Relaxed crystal structures

BaLa2Sc2O7 (I4/mmm), relaxed in r2SCAN:
{"group": "I4/mmm", "cell": {"a": 4.09, "c": 20.835}, "sites": [["Ba", "2a", 0, 0, 0], ["La", "4e", 0, 0, 0.1832], ["Sc", "4e", 0, 0, 0.4007], ["O", "2b", 0, 0, 0.5], ["O", "4e", 0, 0, 0.2923], ["O", "8g", 0, 0.5, 0.1093]]}
